Relaxed structures from a DFT study of an adlayer of Cp on Ru/Si-terminated CsCl-type RuSi(110)

They can include metastable forms and reference structures, such as a clean host or a free molecule. Learned potentials proposed many of the starting structures, and made any amorphous part.

A slab (C5H5Ru32Si32), relaxed in rev-vdW-DF2 with the first 32 atoms held:
74
Lattice="10.1525 0 0 -3.3842 9.5719 0 0 0 25" pbc="T T F"
Ru 0.846 1.196 6
Si 3.384 1.196 6
Ru 5.922 1.196 6
Si 8.46 1.196 6
Si 0 3.59 6
Ru 2.538 3.59 6
Si 5.076 3.59 6
Ru 7.614 3.59 6
Ru -0.846 5.982 6
Si 1.692 5.982 6
Ru 4.23 5.982 6
Si 6.768 5.982 6
Si -1.692 8.375 6
Ru 0.846 8.375 6
Si 3.384 8.375 6
Ru 5.922 8.375 6
Si 0 0 8.072
Ru 2.538 0 8.072
Si 5.076 0 8.072
Ru 7.614 0 8.072
Ru -0.846 2.393 8.072
Si 1.692 2.393 8.072
Ru 4.23 2.393 8.072
Si 6.768 2.393 8.072
Si -1.692 4.786 8.072
Ru 0.846 4.786 8.072
Si 3.384 4.786 8.072
Ru 5.922 4.786 8.072
Ru -2.538 7.179 8.072
Si 0 7.179 8.072
Ru 2.538 7.179 8.072
Si 5.076 7.179 8.072
Ru 0.847 1.196 10.083
Ru 5.932 1.188 10.081
Ru 2.507 3.612 10.117
Ru 7.625 3.583 10.081
Ru -0.824 5.962 10.109
Ru 4.199 6.004 10.117
Ru 0.872 8.361 10.109
Ru 5.923 8.374 10.083
Si 3.381 1.198 10.166
Si 8.464 1.193 10.161
Si -0.005 3.586 10.198
Si 5.077 3.588 10.181
Si 6.766 5.985 10.166
Si -1.707 8.386 10.18
Si 3.386 8.381 10.198
Si 1.703 5.974 10.254
Ru 2.537 0.021 12.121
Ru 7.641 0.011 12.118
Ru 4.234 2.361 12.101
Ru 9.304 2.363 12.118
Ru 5.953 4.793 12.101
Si -0.073 7.231 12.142
Ru 7.594 7.173 12.121
Si 1.698 2.409 12.212
Si 5.063 7.168 12.213
Si 5.089 0.012 12.268
Si 6.76 2.399 12.254
Ru 0.822 4.827 12.271
Si 8.453 4.769 12.268
Ru 2.491 7.187 12.271
Si -3.367 9.56 12.277
Si 3.485 4.715 12.524
C 1.657 4.554 14.443
C 3.095 4.99 14.424
C 0.82 5.692 14.439
C 3.025 6.491 14.444
C 1.673 6.899 14.44
H 1.351 3.572 14.802
H -0.216 5.705 14.774
H 3.848 7.107 14.803
H 1.314 7.871 14.774
H 3.776 4.508 15.135

A slab (C5H5Ru32Si32), relaxed in rev-vdW-DF2 with the first 32 atoms held:
74
Lattice="10.1525 0 0 -3.3842 9.5719 0 0 0 25" pbc="T T F"
Ru 0.846 1.196 6
Si 3.384 1.196 6
Ru 5.922 1.196 6
Si 8.46 1.196 6
Si 0 3.59 6
Ru 2.538 3.59 6
Si 5.076 3.59 6
Ru 7.614 3.59 6
Ru -0.846 5.982 6
Si 1.692 5.982 6
Ru 4.23 5.982 6
Si 6.768 5.982 6
Si -1.692 8.375 6
Ru 0.846 8.375 6
Si 3.384 8.375 6
Ru 5.922 8.375 6
Si 0 0 8.072
Ru 2.538 0 8.072
Si 5.076 0 8.072
Ru 7.614 0 8.072
Ru -0.846 2.393 8.072
Si 1.692 2.393 8.072
Ru 4.23 2.393 8.072
Si 6.768 2.393 8.072
Si -1.692 4.786 8.072
Ru 0.846 4.786 8.072
Si 3.384 4.786 8.072
Ru 5.922 4.786 8.072
Ru -2.538 7.179 8.072
Si 0 7.179 8.072
Ru 2.538 7.179 8.072
Si 5.076 7.179 8.072
Ru 0.844 1.201 10.085
Ru 5.924 1.19 10.087
Ru 2.513 3.609 10.11
Ru 7.617 3.59 10.085
Ru -0.823 5.961 10.111
Ru 4.2 6.007 10.119
Ru 0.879 8.355 10.117
Ru 5.923 8.371 10.089
Si 3.381 1.199 10.171
Si 8.461 1.196 10.167
Si -0.009 3.576 10.192
Si 5.084 3.583 10.181
Si 1.696 5.984 10.237
Si 6.771 5.982 10.176
Si -1.705 8.381 10.182
Si 3.389 8.386 10.199
Ru 2.539 0.023 12.118
Ru 7.631 0.015 12.12
Ru 4.226 2.37 12.114
Ru 9.295 2.381 12.122
Ru 5.938 4.793 12.117
Ru 7.599 7.169 12.129
Si 3.424 4.744 12.226
Ru 0.858 4.809 12.236
Si -0.061 7.223 12.157
Si 5.073 7.179 12.25
Si 5.081 0.004 12.272
Si 1.685 2.402 12.264
Si 6.753 2.398 12.272
Si 8.46 4.778 12.276
Ru 2.523 7.162 12.268
Si -3.368 9.567 12.27
C 1.566 6.66 14.405
C 1.213 5.229 14.461
H 0.838 7.447 14.61
C 2.958 6.79 14.665
C 2.43 4.561 14.902
H 0.24 4.926 14.858
H 3.453 7.724 14.924
C 3.463 5.472 14.995
H 2.514 3.489 15.079
H 4.499 5.245 15.242

A slab (C10H10Ru32Si32), relaxed in rev-vdW-DF2 with the first 32 atoms held:
84
Lattice="10.1525 0 0 -3.3842 9.5719 0 0 0 25" pbc="T T F"
Ru 0.846 1.196 6
Si 3.384 1.196 6
Ru 5.922 1.196 6
Si 8.46 1.196 6
Si 0 3.59 6
Ru 2.538 3.59 6
Si 5.076 3.59 6
Ru 7.614 3.59 6
Ru -0.846 5.982 6
Si 1.692 5.982 6
Ru 4.23 5.982 6
Si 6.768 5.982 6
Si -1.692 8.375 6
Ru 0.846 8.375 6
Si 3.384 8.375 6
Ru 5.922 8.375 6
Si 0 0 8.072
Ru 2.538 0 8.072
Si 5.076 0 8.072
Ru 7.614 0 8.072
Ru -0.846 2.393 8.072
Si 1.692 2.393 8.072
Ru 4.23 2.393 8.072
Si 6.768 2.393 8.072
Si -1.692 4.786 8.072
Ru 0.846 4.786 8.072
Si 3.384 4.786 8.072
Ru 5.922 4.786 8.072
Ru -2.538 7.179 8.072
Si 0 7.179 8.072
Ru 2.538 7.179 8.072
Si 5.076 7.179 8.072
Ru 0.888 1.16 10.119
Ru 5.881 1.233 10.119
Si 0.002 3.594 10.148
Ru 2.554 3.571 10.089
Ru 7.566 3.617 10.119
Ru -0.869 5.993 10.09
Ru 4.254 5.972 10.09
Ru 5.971 8.348 10.118
Ru 0.83 8.394 10.089
Si 3.382 8.37 10.148
Si 3.384 1.196 10.224
Si 8.461 1.196 10.168
Si 5.076 3.589 10.233
Si 1.692 5.982 10.17
Si 6.768 5.982 10.224
Si -1.692 8.376 10.233
Ru -0.822 2.428 12.067
Ru 0.833 4.77 12.108
Si 3.305 4.84 12.14
Si 0.079 7.124 12.14
Ru 2.551 7.194 12.108
Ru 4.206 9.537 12.066
Si 5.09 0.006 12.218
Si 1.679 2.387 12.218
Si 8.456 4.773 12.219
Si 5.08 7.192 12.219
Ru 4.178 2.463 12.258
Ru 5.838 4.81 12.259
Ru -2.454 7.155 12.259
Ru -0.794 9.502 12.259
Si 10.045 0.076 12.437
Si 6.876 2.316 12.436
C 6.494 2.584 14.344
C -3.11 9.379 14.345
C 1.715 0.242 14.389
C 5.053 2.15 14.388
C 4.218 3.291 14.427
C 6.425 4.088 14.389
C 5.072 4.496 14.428
C -1.687 7.468 14.429
C 7.112 7.876 14.39
C -0.834 8.675 14.428
H 2.003 1.226 14.757
H 4.764 1.167 14.757
H 3.189 3.31 14.785
H 7.256 4.686 14.761
H 4.711 5.459 14.79
H -1.326 6.505 14.79
H 6.281 7.277 14.761
H 0.195 8.655 14.786
H 9.744 0.291 15.055
H 7.177 2.1 15.053

A slab (C10H10Ru32Si32), relaxed in rev-vdW-DF2 with the first 32 atoms held:
84
Lattice="10.1525 0 0 -3.3842 9.5719 0 0 0 25" pbc="T T F"
Ru 0.846 1.196 6
Si 3.384 1.196 6
Ru 5.922 1.196 6
Si 8.46 1.196 6
Si 0 3.59 6
Ru 2.538 3.59 6
Si 5.076 3.59 6
Ru 7.614 3.59 6
Ru -0.846 5.982 6
Si 1.692 5.982 6
Ru 4.23 5.982 6
Si 6.768 5.982 6
Si -1.692 8.375 6
Ru 0.846 8.375 6
Si 3.384 8.375 6
Ru 5.922 8.375 6
Si 0 0 8.072
Ru 2.538 0 8.072
Si 5.076 0 8.072
Ru 7.614 0 8.072
Ru -0.846 2.393 8.072
Si 1.692 2.393 8.072
Ru 4.23 2.393 8.072
Si 6.768 2.393 8.072
Si -1.692 4.786 8.072
Ru 0.846 4.786 8.072
Si 3.384 4.786 8.072
Ru 5.922 4.786 8.072
Ru -2.538 7.179 8.072
Si 0 7.179 8.072
Ru 2.538 7.179 8.072
Si 5.076 7.179 8.072
Ru 0.866 1.177 10.098
Ru 5.891 1.22 10.116
Ru 2.565 3.578 10.098
Ru 7.587 3.606 10.098
Ru -0.87 6.003 10.098
Ru 4.267 5.955 10.1
Ru 0.813 8.398 10.117
Ru 5.962 8.351 10.101
Si 3.393 1.191 10.24
Si 8.458 1.2 10.158
Si -0.006 3.594 10.18
Si 5.07 3.584 10.231
Si 1.688 5.983 10.157
Si 6.773 5.981 10.203
Si -1.688 8.384 10.23
Si 3.38 8.379 10.18
Ru 7.647 0.018 12.092
Si 1.614 2.448 12.136
Ru 9.287 2.368 12.114
Ru 0.863 4.811 12.113
Ru 2.53 7.141 12.091
Si 6.757 2.377 12.226
Si -1.625 4.738 12.16
Ru 5.975 4.815 12.224
Ru 7.609 7.122 12.224
Si 0.011 7.194 12.226
Si 5.033 7.208 12.179
Ru 2.51 0.057 12.268
Ru 4.171 2.401 12.268
Si 3.396 4.796 12.267
Si 6.762 9.557 12.269
Si 1.803 9.492 12.506
C 4.788 0.2 14.403
C 2.516 0.914 14.442
C 4.723 1.702 14.428
C 3.373 2.116 14.442
C -0.038 9.343 14.428
C 6.461 5.278 14.469
C 7.365 6.453 14.466
H 6.846 4.285 14.718
H -1.724 6.34 14.69
H 1.48 0.94 14.778
H 5.552 2.31 14.79
H 3.013 3.086 14.781
H -0.342 8.362 14.79
C 6.591 7.557 14.937
C 5.199 5.752 14.955
H 4.32 5.129 15.12
H 6.975 8.562 15.107
H 2.079 9.29 15.122
C 5.274 7.132 15.197
H 4.447 7.772 15.502

A slab (C10H10Ru32Si32), relaxed in rev-vdW-DF2 with the first 32 atoms held:
84
Lattice="10.1525 0 0 -3.3842 9.5719 0 0 0 25" pbc="T T F"
Ru 0.846 1.196 6
Si 3.384 1.196 6
Ru 5.922 1.196 6
Si 8.46 1.196 6
Si 0 3.59 6
Ru 2.538 3.59 6
Si 5.076 3.59 6
Ru 7.614 3.59 6
Ru -0.846 5.982 6
Si 1.692 5.982 6
Ru 4.23 5.982 6
Si 6.768 5.982 6
Si -1.692 8.375 6
Ru 0.846 8.375 6
Si 3.384 8.375 6
Ru 5.922 8.375 6
Si 0 0 8.072
Ru 2.538 0 8.072
Si 5.076 0 8.072
Ru 7.614 0 8.072
Ru -0.846 2.393 8.072
Si 1.692 2.393 8.072
Ru 4.23 2.393 8.072
Si 6.768 2.393 8.072
Si -1.692 4.786 8.072
Ru 0.846 4.786 8.072
Si 3.384 4.786 8.072
Ru 5.922 4.786 8.072
Ru -2.538 7.179 8.072
Si 0 7.179 8.072
Ru 2.538 7.179 8.072
Si 5.076 7.179 8.072
Ru 0.866 1.174 10.098
Ru 5.89 1.22 10.116
Ru 2.563 3.577 10.098
Ru 7.587 3.605 10.098
Ru -0.871 6.003 10.098
Ru 4.266 5.953 10.101
Ru 5.96 8.349 10.1
Ru 0.813 8.397 10.116
Si 3.392 1.189 10.24
Si 8.458 1.2 10.157
Si -0.006 3.595 10.18
Si 5.069 3.582 10.23
Si 1.688 5.984 10.158
Si 6.77 5.978 10.204
Si -1.689 8.383 10.231
Si 3.379 8.379 10.18
Ru 7.648 0.021 12.091
Si 1.614 2.448 12.136
Ru 9.289 2.369 12.112
Ru 0.863 4.813 12.114
Ru 2.532 7.143 12.092
Si 6.758 2.377 12.226
Si -1.624 4.739 12.159
Ru 5.973 4.809 12.225
Ru 7.604 7.119 12.224
Si 0.011 7.195 12.226
Si 5.034 7.211 12.179
Ru 2.511 0.052 12.268
Ru 4.166 2.401 12.267
Si 3.396 4.798 12.269
Si 6.763 9.558 12.266
Si 1.805 9.495 12.508
C 4.792 0.206 14.405
C 2.512 0.898 14.442
C 4.713 1.709 14.428
C 3.357 2.108 14.441
C -0.03 9.337 14.429
C 6.538 5.261 14.466
C 7.324 6.519 14.47
H 7.014 4.303 14.686
H -1.765 6.503 14.724
H 1.477 0.912 14.781
H 5.535 2.325 14.791
H 2.985 3.076 14.777
H -0.325 8.353 14.79
C 5.233 5.6 14.932
C 6.439 7.535 14.956
H 4.426 4.889 15.103
H 6.713 8.576 15.119
H 2.087 9.304 15.125
C 5.171 6.985 15.194
H 4.282 7.535 15.497

A slab (C10H10Ru32Si32), relaxed in rev-vdW-DF2 with the first 32 atoms held:
84
Lattice="10.1525 0 0 -3.3842 9.5719 0 0 0 25" pbc="T T F"
Ru 0.846 1.196 6
Si 3.384 1.196 6
Ru 5.922 1.196 6
Si 8.46 1.196 6
Si 0 3.59 6
Ru 2.538 3.59 6
Si 5.076 3.59 6
Ru 7.614 3.59 6
Ru -0.846 5.982 6
Si 1.692 5.982 6
Ru 4.23 5.982 6
Si 6.768 5.982 6
Si -1.692 8.375 6
Ru 0.846 8.375 6
Si 3.384 8.375 6
Ru 5.922 8.375 6
Si 0 0 8.072
Ru 2.538 0 8.072
Si 5.076 0 8.072
Ru 7.614 0 8.072
Ru -0.846 2.393 8.072
Si 1.692 2.393 8.072
Ru 4.23 2.393 8.072
Si 6.768 2.393 8.072
Si -1.692 4.786 8.072
Ru 0.846 4.786 8.072
Si 3.384 4.786 8.072
Ru 5.922 4.786 8.072
Ru -2.538 7.179 8.072
Si 0 7.179 8.072
Ru 2.538 7.179 8.072
Si 5.076 7.179 8.072
Ru 0.819 1.212 10.098
Ru 5.95 1.183 10.099
Ru 2.514 3.609 10.098
Ru 7.651 3.562 10.101
Ru -0.807 5.957 10.102
Ru 4.198 6.003 10.113
Ru 0.867 8.354 10.099
Ru 5.892 8.399 10.113
Si 3.378 1.201 10.179
Si 8.455 1.19 10.231
Si 0.004 3.587 10.204
Si 5.072 3.591 10.157
Si 1.697 5.99 10.231
Si 6.763 5.987 10.181
Si -1.695 8.378 10.158
Si 3.395 8.368 10.239
Si 4.999 0.054 12.136
Ru 4.249 2.418 12.113
Ru 5.914 4.75 12.092
Ru -2.507 7.198 12.093
Ru -0.864 9.546 12.112
Si 1.76 2.345 12.157
Ru -0.794 2.42 12.225
Ru 0.84 4.728 12.225
Si 3.398 4.802 12.226
Si 8.418 4.816 12.18
Si 6.757 9.554 12.226
Ru 7.558 0.004 12.268
Si 6.781 2.404 12.266
Si -0.006 7.163 12.267
Ru 2.515 7.232 12.267
Si 5.188 7.1 12.521
C 3.346 6.95 14.435
C 4.787 7.383 14.417
C 2.512 8.089 14.444
C 4.717 8.885 14.435
C 3.364 9.294 14.443
C -0.273 2.872 14.467
C 0.592 4.077 14.466
H 0.144 1.891 14.706
H 1.657 3.996 14.7
H 6.383 0.693 14.776
H 3.044 5.967 14.795
H 1.475 8.113 14.776
H 5.542 9.497 14.795
C 8.602 3.3 14.949
C -0.22 5.151 14.946
H 7.747 2.647 15.117
H 0.127 6.17 15.115
H 5.46 6.906 15.14
C -1.522 4.683 15.2
H 7.783 5.293 15.507

A slab (C15H15Ru32Si32), relaxed in rev-vdW-DF2 with the first 32 atoms held:
94
Lattice="10.1525 0 0 -3.3842 9.5719 0 0 0 25" pbc="T T F"
Ru 0.846 1.196 6
Si 3.384 1.196 6
Ru 5.922 1.196 6
Si 8.46 1.196 6
Si 0 3.59 6
Ru 2.538 3.59 6
Si 5.076 3.59 6
Ru 7.614 3.59 6
Ru -0.846 5.982 6
Si 1.692 5.982 6
Ru 4.23 5.982 6
Si 6.768 5.982 6
Si -1.692 8.375 6
Ru 0.846 8.375 6
Si 3.384 8.375 6
Ru 5.922 8.375 6
Si 0 0 8.072
Ru 2.538 0 8.072
Si 5.076 0 8.072
Ru 7.614 0 8.072
Ru -0.846 2.393 8.072
Si 1.692 2.393 8.072
Ru 4.23 2.393 8.072
Si 6.768 2.393 8.072
Si -1.692 4.786 8.072
Ru 0.846 4.786 8.072
Si 3.384 4.786 8.072
Ru 5.922 4.786 8.072
Ru -2.538 7.179 8.072
Si 0 7.179 8.072
Ru 2.538 7.179 8.072
Si 5.076 7.179 8.072
Ru 0.892 1.162 10.094
Ru 5.884 1.228 10.138
Si 0.005 3.591 10.126
Ru 2.561 3.575 10.087
Ru 7.552 3.622 10.123
Ru -0.869 5.994 10.089
Ru 4.213 6.004 10.124
Ru 5.966 8.347 10.115
Ru 0.863 8.369 10.121
Si 3.377 1.198 10.215
Si 8.466 1.188 10.15
Si 5.068 3.59 10.233
Si 1.682 5.975 10.196
Si 6.771 5.975 10.219
Si -1.697 8.37 10.22
Si 3.386 8.386 10.173
Ru -0.816 2.422 12.038
Ru 0.818 4.739 12.095
Si 3.297 4.811 12.121
Si 0.067 7.114 12.139
Ru 4.24 9.551 12.08
Si 5.061 0.009 12.191
Si 1.67 2.372 12.233
Si 8.456 4.762 12.23
Si 5.127 7.193 12.159
Ru -0.833 9.503 12.241
Ru 4.17 2.449 12.257
Ru 5.819 4.804 12.271
Ru -2.454 7.143 12.253
Ru 2.534 7.212 12.272
Si 6.886 2.333 12.378
Si 10.067 0.099 12.46
C 6.522 2.522 14.295
C 1.679 0.235 14.396
C 5.077 2.1 14.366
C 4.256 3.247 14.432
C 6.471 4.023 14.364
C 5.123 4.445 14.434
H 3.73 6.634 14.396
C -1.706 7.464 14.422
C 7.091 7.863 14.4
C -0.862 8.676 14.409
C -3.143 9.365 14.366
C 2.778 7.162 14.52
H 4.793 1.116 14.739
H 7.309 4.607 14.743
H 1.972 1.221 14.755
H 3.236 3.272 14.818
H -1.329 6.508 14.785
H 6.267 7.253 14.772
H 0.168 8.666 14.761
H 4.805 5.378 14.897
H 3.667 9.204 14.939
H 7.217 2.025 14.985
H 9.71 0.27 15.08
H 1.44 5.416 15.078
C 2.923 8.452 15.209
C 1.768 6.432 15.297
C 1.345 7.229 16.331
C 2.058 8.488 16.276
H 1.94 9.308 16.985
H 0.595 6.971 17.079

A slab (C15H15Ru32Si32), relaxed in rev-vdW-DF2 with the first 32 atoms held:
94
Lattice="10.1525 0 0 -3.3842 9.5719 0 0 0 25" pbc="T T F"
Ru 0.846 1.196 6
Si 3.384 1.196 6
Ru 5.922 1.196 6
Si 8.46 1.196 6
Si 0 3.59 6
Ru 2.538 3.59 6
Si 5.076 3.59 6
Ru 7.614 3.59 6
Ru -0.846 5.982 6
Si 1.692 5.982 6
Ru 4.23 5.982 6
Si 6.768 5.982 6
Si -1.692 8.375 6
Ru 0.846 8.375 6
Si 3.384 8.375 6
Ru 5.922 8.375 6
Si 0 0 8.072
Ru 2.538 0 8.072
Si 5.076 0 8.072
Ru 7.614 0 8.072
Ru -0.846 2.393 8.072
Si 1.692 2.393 8.072
Ru 4.23 2.393 8.072
Si 6.768 2.393 8.072
Si -1.692 4.786 8.072
Ru 0.846 4.786 8.072
Si 3.384 4.786 8.072
Ru 5.922 4.786 8.072
Ru -2.538 7.179 8.072
Si 0 7.179 8.072
Ru 2.538 7.179 8.072
Si 5.076 7.179 8.072
Ru 0.814 1.218 10.096
Si 3.385 1.199 10.137
Ru 5.971 1.163 10.094
Ru 2.498 3.61 10.104
Ru 7.651 3.572 10.109
Ru -0.865 5.986 10.132
Ru 4.198 6 10.125
Ru 0.87 8.36 10.096
Ru 5.933 8.357 10.117
Si 8.467 1.2 10.202
Si 0.001 3.593 10.225
Si 5.074 3.591 10.165
Si 1.697 5.978 10.234
Si 6.761 5.97 10.19
Si -1.688 8.382 10.2
Si 3.371 8.367 10.222
Ru 2.567 0.057 12.096
Ru 4.225 2.354 12.068
Ru 5.935 4.771 12.108
Si -0.072 7.243 12.141
Si -3.317 9.567 12.114
Ru 7.681 0.009 12.215
Ru 9.281 2.35 12.239
Si 1.708 2.417 12.238
Si 6.708 2.388 12.194
Si -1.69 4.78 12.249
Si 5.033 7.161 12.16
Si 5.095 0.022 12.273
Ru 0.832 4.829 12.255
Ru 2.459 7.193 12.267
Ru 7.596 7.174 12.271
Si 3.473 4.677 12.502
C 8.008 0.454 14.45
C 9.087 1.472 14.449
C 1.685 4.541 14.424
C 3.122 4.979 14.401
C 0.846 5.676 14.426
C 3.047 6.48 14.427
C 1.694 6.885 14.437
H 6.403 8.031 14.445
C 7.29 7.387 14.505
H -0.026 1.208 14.65
C 8.506 2.703 14.846
H 1.385 3.556 14.779
H -0.188 5.696 14.767
H 3.872 7.088 14.796
H 1.324 7.846 14.79
H 4.841 9.014 14.807
C 6.837 1.143 14.943
H 6.226 5.426 14.913
H -1.105 3.623 15.048
H 5.864 0.676 15.102
C 7.124 2.486 15.138
H 3.801 4.497 15.116
H -1.346 8.985 15.057
C 7.041 6.101 15.18
C -1.755 7.994 15.259
H 6.415 3.252 15.444
C 7.934 5.958 16.212
C -1.385 7.14 16.266
H 7.999 5.113 16.898
H -0.594 7.311 16.998

A slab (C15H15Ru32Si32), relaxed in rev-vdW-DF2 with the first 32 atoms held:
94
Lattice="10.1525 0 0 -3.3842 9.5719 0 0 0 25" pbc="T T F"
Ru 0.846 1.196 6
Si 3.384 1.196 6
Ru 5.922 1.196 6
Si 8.46 1.196 6
Si 0 3.59 6
Ru 2.538 3.59 6
Si 5.076 3.59 6
Ru 7.614 3.59 6
Ru -0.846 5.982 6
Si 1.692 5.982 6
Ru 4.23 5.982 6
Si 6.768 5.982 6
Si -1.692 8.375 6
Ru 0.846 8.375 6
Si 3.384 8.375 6
Ru 5.922 8.375 6
Si 0 0 8.072
Ru 2.538 0 8.072
Si 5.076 0 8.072
Ru 7.614 0 8.072
Ru -0.846 2.393 8.072
Si 1.692 2.393 8.072
Ru 4.23 2.393 8.072
Si 6.768 2.393 8.072
Si -1.692 4.786 8.072
Ru 0.846 4.786 8.072
Si 3.384 4.786 8.072
Ru 5.922 4.786 8.072
Ru -2.538 7.179 8.072
Si 0 7.179 8.072
Ru 2.538 7.179 8.072
Si 5.076 7.179 8.072
Ru 0.806 1.228 10.09
Ru 5.906 1.196 10.13
Ru 2.539 3.569 10.12
Ru 7.61 3.599 10.129
Ru -0.803 5.952 10.139
Ru 4.25 5.984 10.119
Ru 0.888 8.339 10.142
Si -1.7 8.381 10.137
Ru 5.877 8.4 10.09
Si 3.381 1.185 10.156
Si 8.456 1.196 10.184
Si 0.002 3.593 10.216
Si 5.086 3.583 10.208
Si 1.685 5.984 10.232
Si 6.779 5.988 10.158
Si 3.378 8.365 10.217
Ru 2.529 0.031 12.065
Si 3.403 4.772 12.06
Ru 7.585 7.184 12.065
Ru 7.63 0.044 12.207
Ru 9.267 2.347 12.21
Si 1.671 2.371 12.216
Ru 4.259 2.423 12.25
Si 6.758 2.399 12.155
Ru 5.917 4.749 12.246
Si -1.688 4.786 12.205
Si 5.092 7.207 12.216
Si -3.335 9.537 12.174
Si 1.691 9.569 12.207
Ru 0.914 4.758 12.28
Ru 2.588 7.103 12.284
Si -0.105 7.26 12.386
C 0.196 7.046 14.306
C 1.586 5.115 14.441
C 0.24 5.546 14.371
C 2.458 6.314 14.444
C 1.638 7.464 14.377
C 8.057 0.554 14.453
C 8.931 1.752 14.458
C 4.464 3.125 14.464
H 3.377 3.227 14.464
C 5.35 4.316 14.477
H 4.952 5.334 14.46
H 6.988 0.637 14.66
H 8.524 2.743 14.67
H -0.6 4.959 14.742
H 1.938 8.441 14.756
H 1.885 4.174 14.899
H 3.448 6.308 14.897
C 0.041 1.321 14.96
H -0.508 7.555 14.974
C 5.465 9.052 14.954
H 0.905 1.966 15.119
H 5.108 8.034 15.113
C 6.766 9.511 15.221
C 5.065 2.172 15.34
C 6.423 4.007 15.359
H 4.635 1.198 15.576
H 7.228 4.695 15.618
H -2.551 8.9 15.56
C 6.24 2.715 15.877
H 6.91 2.212 16.573

A slab (C15H15Ru32Si32), relaxed in rev-vdW-DF2 with the first 32 atoms held:
94
Lattice="10.1525 0 0 -3.3842 9.5719 0 0 0 25" pbc="T T F"
Ru 0.846 1.196 6
Si 3.384 1.196 6
Ru 5.922 1.196 6
Si 8.46 1.196 6
Si 0 3.59 6
Ru 2.538 3.59 6
Si 5.076 3.59 6
Ru 7.614 3.59 6
Ru -0.846 5.982 6
Si 1.692 5.982 6
Ru 4.23 5.982 6
Si 6.768 5.982 6
Si -1.692 8.375 6
Ru 0.846 8.375 6
Si 3.384 8.375 6
Ru 5.922 8.375 6
Si 0 0 8.072
Ru 2.538 0 8.072
Si 5.076 0 8.072
Ru 7.614 0 8.072
Ru -0.846 2.393 8.072
Si 1.692 2.393 8.072
Ru 4.23 2.393 8.072
Si 6.768 2.393 8.072
Si -1.692 4.786 8.072
Ru 0.846 4.786 8.072
Si 3.384 4.786 8.072
Ru 5.922 4.786 8.072
Ru -2.538 7.179 8.072
Si 0 7.179 8.072
Ru 2.538 7.179 8.072
Si 5.076 7.179 8.072
Ru 0.883 1.18 10.098
Ru 5.923 1.198 10.082
Si 8.454 1.19 10.136
Ru 7.608 3.613 10.077
Ru -0.861 5.989 10.11
Ru 5.954 8.35 10.097
Ru 0.855 8.392 10.124
Si 3.393 1.213 10.198
Si -0.013 3.586 10.183
Ru 2.518 3.616 10.151
Si 5.082 3.578 10.183
Si 1.697 5.97 10.239
Ru 4.226 5.983 10.15
Si 6.763 5.976 10.219
Si -1.705 8.385 10.195
Si 3.384 8.364 10.186
Ru 9.276 2.345 12.082
Ru 4.265 2.372 12.141
Si -0.026 7.2 12.071
Ru 4.243 9.564 12.087
Si 10.106 0.022 12.221
Si 1.664 2.385 12.173
Ru 5.961 4.721 12.196
Si 8.438 4.733 12.229
Ru -2.523 7.239 12.226
Si 5.072 7.176 12.182
Ru -0.882 9.549 12.232
Si 1.713 9.568 12.217
Si 6.788 2.337 12.272
Ru 0.759 4.83 12.261
Ru 2.469 7.161 12.284
Si 3.444 4.718 12.464
C 1.57 4.498 14.369
C 3.009 4.91 14.363
C 0.75 5.649 14.4
C 2.967 6.417 14.409
C 1.619 6.848 14.419
H 4.568 2.601 14.502
C 6.061 4.331 14.545
C -1.999 7.806 14.473
C -1.246 9.08 14.479
C 5.608 2.944 14.621
H -1.501 6.852 14.61
H 5.406 5.184 14.713
H -0.18 9.117 14.716
H 1.244 3.533 14.752
H -0.256 5.637 14.808
H 3.787 7.014 14.811
H 1.289 7.806 14.817
C 1.245 0.478 15.04
C 6.871 8.08 15.012
C 6.668 2.16 15.1
C 7.39 4.323 15.097
H 3.628 4.426 15.126
H 6.655 1.076 15.205
H 1.51 1.518 15.223
H 6.096 7.334 15.184
H 7.956 5.219 15.334
C 6.78 9.454 15.318
C 7.76 3.018 15.401
H 9.276 0.389 15.691
H 8.721 2.706 15.808
